Relaxed structures from a DFT study of F at the Σ9 (221)[1-10] symmetric tilt grain boundary in fcc Cu

They can include metastable forms and reference structures, such as a clean host or a free molecule. Learned potentials proposed many of the starting structures, and made any amorphous part.

A slab (Cu160F), relaxed in r2SCAN with the first 24 atoms held:
161
Lattice="5.0567 7.5851 0 -5.0567 7.5851 0 0 0 36.21" pbc="T T F"
Cu -3.795 8.882 16.549
Cu -1.267 8.882 16.549
Cu 1.262 8.882 16.549
Cu 3.79 8.882 16.549
Cu -2.531 6.708 17.066
Cu -0.002 6.707 17.066
Cu 2.526 6.708 17.066
Cu -0.002 14.293 17.066
Cu -1.267 4.665 17.564
Cu 1.262 4.665 17.564
Cu -1.267 12.25 17.564
Cu 1.262 12.25 17.564
Cu -0.002 0.872 18.65
Cu -2.531 8.457 18.65
Cu -0.002 8.457 18.65
Cu 2.526 8.457 18.65
Cu -1.267 2.915 19.148
Cu 1.262 2.915 19.148
Cu -1.267 10.5 19.148
Cu 1.262 10.5 19.148
Cu -2.531 5.089 19.665
Cu -0.002 5.089 19.665
Cu 2.526 5.089 19.665
Cu -0.002 12.674 19.665
Cu -2.537 6.702 6.48
Cu -0.009 6.701 6.48
Cu 2.519 6.701 6.48
Cu -0.009 14.287 6.48
Cu -1.273 4.63 6.989
Cu 1.255 4.63 6.99
Cu -1.273 12.215 6.99
Cu 1.256 12.215 6.99
Cu -0.008 2.545 7.543
Cu -2.536 10.13 7.543
Cu -0.008 10.13 7.543
Cu 2.52 10.13 7.543
Cu -3.8 8.056 8.106
Cu -1.272 8.056 8.106
Cu 1.256 8.056 8.106
Cu 3.784 8.056 8.107
Cu -2.536 5.919 8.774
Cu -0.007 5.919 8.773
Cu 2.521 5.919 8.774
Cu -0.007 13.504 8.774
Cu -1.271 3.785 9.337
Cu 1.257 3.784 9.337
Cu -1.271 11.37 9.337
Cu 1.257 11.37 9.337
Cu -0.006 1.676 9.926
Cu -2.535 9.261 9.926
Cu -0.006 9.261 9.926
Cu 2.522 9.261 9.926
Cu -3.799 7.175 10.536
Cu -1.271 7.175 10.535
Cu 1.257 7.175 10.536
Cu 3.786 7.175 10.537
Cu -2.536 5.055 11.12
Cu -0.007 5.055 11.12
Cu 2.521 5.055 11.12
Cu -0.007 12.64 11.121
Cu -1.271 2.941 11.71
Cu 1.258 2.941 11.71
Cu -1.271 10.526 11.71
Cu 1.258 10.526 11.71
Cu -0.006 0.849 12.329
Cu -2.534 8.434 12.329
Cu -0.006 8.433 12.329
Cu 2.522 8.434 12.329
Cu -3.798 6.33 12.911
Cu -1.269 6.33 12.91
Cu 1.259 6.33 12.91
Cu 3.788 6.33 12.911
Cu -2.533 4.203 13.485
Cu -0.005 4.204 13.485
Cu 2.523 4.203 13.486
Cu -0.005 11.789 13.486
Cu -1.268 2.109 14.117
Cu 1.26 2.109 14.117
Cu -1.268 9.694 14.117
Cu 1.26 9.694 14.117
Cu -0.004 0.018 14.721
Cu -2.532 7.603 14.72
Cu -0.004 7.603 14.721
Cu 2.524 7.603 14.721
Cu -1.267 5.471 15.246
Cu 1.261 5.471 15.246
Cu -1.268 13.056 15.246
Cu 1.261 13.056 15.246
Cu -0.002 3.353 15.889
Cu -2.53 10.938 15.889
Cu -0.002 10.938 15.889
Cu 2.526 10.939 15.889
Cu -3.793 7.145 20.325
Cu -1.265 7.146 20.325
Cu 1.262 7.145 20.325
Cu 3.792 7.146 20.323
Cu -0.001 1.679 20.966
Cu -2.529 9.263 20.969
Cu -0.002 9.263 20.969
Cu 2.528 9.264 20.966
Cu -1.266 3.813 21.498
Cu 1.263 3.81 21.492
Cu -1.266 11.394 21.49
Cu 1.262 11.395 21.492
Cu -2.527 5.901 22.099
Cu -0.004 5.901 22.099
Cu 2.527 5.902 22.094
Cu -0.001 13.488 22.094
Cu -3.793 7.997 22.727
Cu -1.265 7.996 22.733
Cu 1.262 7.997 22.726
Cu 3.792 7.998 22.724
Cu -0.001 2.538 23.301
Cu -2.529 10.123 23.306
Cu 0 10.123 23.306
Cu 2.527 10.123 23.301
Cu -1.265 4.641 23.904
Cu 1.263 4.642 23.88
Cu -1.265 12.226 23.878
Cu 1.263 12.227 23.879
Cu -2.529 6.738 24.507
Cu 0 6.737 24.507
Cu 2.527 6.738 24.497
Cu 0 14.323 24.497
Cu -3.789 8.847 25.096
Cu -1.265 8.847 25.104
Cu 1.259 8.847 25.096
Cu 3.792 8.85 25.089
Cu 0.009 3.377 25.677
Cu -2.526 10.966 25.678
Cu -0.002 10.966 25.678
Cu 2.519 10.962 25.677
Cu -1.264 5.488 26.306
Cu 1.267 5.474 26.27
Cu -1.263 13.06 26.274
Cu 1.263 13.059 26.271
Cu -2.521 7.576 26.905
Cu -0.006 7.577 26.905
Cu 2.53 7.584 26.869
Cu 5.056 7.584 26.869
Cu -1.263 2.134 27.427
Cu 1.282 2.111 27.461
Cu -1.263 9.699 27.463
Cu 1.248 9.696 27.46
Cu -2.534 4.262 28.071
Cu 0.007 4.262 28.071
Cu 2.529 4.267 28.081
Cu 0 11.852 28.081
Cu -3.825 6.332 28.641
Cu 1.298 6.332 28.64
Cu -1.263 6.27 28.713
Cu 3.794 6.341 28.67
Cu -0.017 0.859 29.218
Cu 2.547 8.444 29.218
Cu -2.59 8.462 29.278
Cu 0.064 8.463 29.279
Cu -1.264 2.948 29.72
Cu 1.248 2.965 29.731
Cu -1.264 10.585 29.724
Cu 1.281 10.55 29.731
F -1.262 7.419 30.45

A slab (Cu159F), relaxed in r2SCAN with the first 24 atoms held:
160
Lattice="5.0567 7.5851 0 -5.0567 7.5851 0 0 0 36.21" pbc="T T F"
Cu -3.795 8.882 16.549
Cu -1.267 8.882 16.549
Cu 1.262 8.882 16.549
Cu 3.79 8.882 16.549
Cu -2.531 6.708 17.066
Cu -0.002 6.707 17.066
Cu 2.526 6.708 17.066
Cu -0.002 14.293 17.066
Cu -1.267 4.665 17.564
Cu 1.262 4.665 17.564
Cu -1.267 12.25 17.564
Cu 1.262 12.25 17.564
Cu -0.002 0.872 18.65
Cu -2.531 8.457 18.65
Cu -0.002 8.457 18.65
Cu 2.526 8.457 18.65
Cu -1.267 2.915 19.148
Cu 1.262 2.915 19.148
Cu -1.267 10.5 19.148
Cu 1.262 10.5 19.148
Cu -2.531 5.089 19.665
Cu -0.002 5.089 19.665
Cu 2.526 5.089 19.665
Cu -0.002 12.674 19.665
Cu -2.525 6.701 6.478
Cu 0.004 6.701 6.478
Cu 2.532 6.701 6.478
Cu 0.004 14.286 6.479
Cu -1.26 4.63 6.989
Cu 1.268 4.63 6.988
Cu -1.261 12.215 6.989
Cu 1.268 12.215 6.989
Cu 0.004 2.545 7.542
Cu -2.524 10.13 7.542
Cu 0.004 10.13 7.543
Cu 2.533 10.13 7.543
Cu -3.788 8.056 8.105
Cu -1.26 8.056 8.104
Cu 1.268 8.056 8.105
Cu 3.796 8.056 8.106
Cu -2.524 5.919 8.772
Cu 0.005 5.919 8.773
Cu 2.533 5.919 8.773
Cu 0.004 13.504 8.773
Cu -1.26 3.785 9.336
Cu 1.269 3.785 9.336
Cu -1.26 11.37 9.337
Cu 1.268 11.37 9.337
Cu 0.004 1.676 9.925
Cu -2.524 9.261 9.925
Cu 0.004 9.261 9.925
Cu 2.533 9.261 9.926
Cu -3.789 7.175 10.535
Cu -1.261 7.175 10.535
Cu 1.267 7.175 10.535
Cu 3.796 7.175 10.536
Cu -2.526 5.055 11.12
Cu 0.002 5.055 11.12
Cu 2.531 5.055 11.12
Cu 0.002 12.64 11.121
Cu -1.262 2.941 11.71
Cu 1.266 2.941 11.709
Cu -1.262 10.526 11.71
Cu 1.266 10.526 11.71
Cu 0.002 0.848 12.328
Cu -2.527 8.434 12.329
Cu 0.001 8.433 12.328
Cu 2.53 8.434 12.329
Cu -3.79 6.33 12.911
Cu -1.263 6.33 12.91
Cu 1.266 6.33 12.91
Cu 3.794 6.33 12.91
Cu -2.527 4.203 13.486
Cu 0.001 4.203 13.486
Cu 2.529 4.203 13.485
Cu 0.001 11.788 13.486
Cu -1.263 2.109 14.117
Cu 1.265 2.109 14.116
Cu -1.263 9.694 14.116
Cu 1.265 9.694 14.117
Cu 0 0.018 14.72
Cu -2.529 7.603 14.721
Cu 0 7.603 14.721
Cu 2.528 7.603 14.72
Cu -1.264 5.471 15.246
Cu 1.264 5.471 15.246
Cu -1.265 13.056 15.246
Cu 1.264 13.056 15.246
Cu -0.001 3.353 15.89
Cu -2.529 10.938 15.889
Cu 0 10.938 15.889
Cu 2.528 10.938 15.889
Cu -3.793 7.146 20.326
Cu -1.265 7.146 20.327
Cu 1.263 7.145 20.325
Cu 3.792 7.144 20.325
Cu 0 1.677 20.967
Cu -2.529 9.261 20.969
Cu -0.001 9.261 20.968
Cu 2.528 9.263 20.966
Cu -1.265 3.809 21.492
Cu 1.264 3.807 21.491
Cu -1.266 11.392 21.491
Cu 1.264 11.394 21.493
Cu -2.53 5.902 22.096
Cu -0.002 5.899 22.097
Cu 2.527 5.898 22.093
Cu -0.001 13.485 22.097
Cu -3.792 7.995 22.735
Cu -1.266 7.995 22.735
Cu 1.263 7.996 22.724
Cu 3.793 7.996 22.723
Cu 0.002 2.535 23.302
Cu -2.529 10.116 23.308
Cu -0.002 10.121 23.302
Cu 2.529 10.121 23.302
Cu -1.267 4.642 23.883
Cu 1.266 4.636 23.883
Cu -1.268 12.221 23.882
Cu 1.266 12.227 23.883
Cu -2.527 6.737 24.517
Cu 0.003 6.734 24.499
Cu 2.529 6.732 24.492
Cu -0.001 14.319 24.498
Cu -3.791 8.848 25.11
Cu -1.265 8.848 25.11
Cu 1.262 8.846 25.088
Cu 3.795 8.846 25.087
Cu 0.001 3.38 25.672
Cu -2.528 10.952 25.684
Cu 0 10.965 25.672
Cu 2.528 10.968 25.677
Cu -1.261 5.471 26.28
Cu 1.267 5.466 26.275
Cu -1.264 13.05 26.275
Cu 1.263 13.057 26.28
Cu -5.045 7.579 26.869
Cu -2.528 7.608 26.932
Cu -0.01 7.58 26.869
Cu 2.529 7.572 26.86
Cu -1.266 2.124 27.426
Cu 1.268 9.71 27.427
Cu 1.275 2.121 27.492
Cu -1.274 9.706 27.491
Cu 0.009 4.237 28.101
Cu 2.528 4.239 28.081
Cu -2.528 4.275 28.086
Cu -0.008 11.821 28.1
Cu -3.806 6.33 28.63
Cu -1.25 6.33 28.629
Cu 1.267 6.322 28.649
Cu 3.791 6.322 28.649
Cu -0.035 0.837 29.173
Cu 0.036 8.423 29.172
Cu 2.528 8.404 29.218
Cu -1.288 2.907 29.711
Cu 1.288 10.492 29.711
Cu 1.187 2.953 29.8
Cu -1.187 10.538 29.799
F -2.528 10.27 31.133
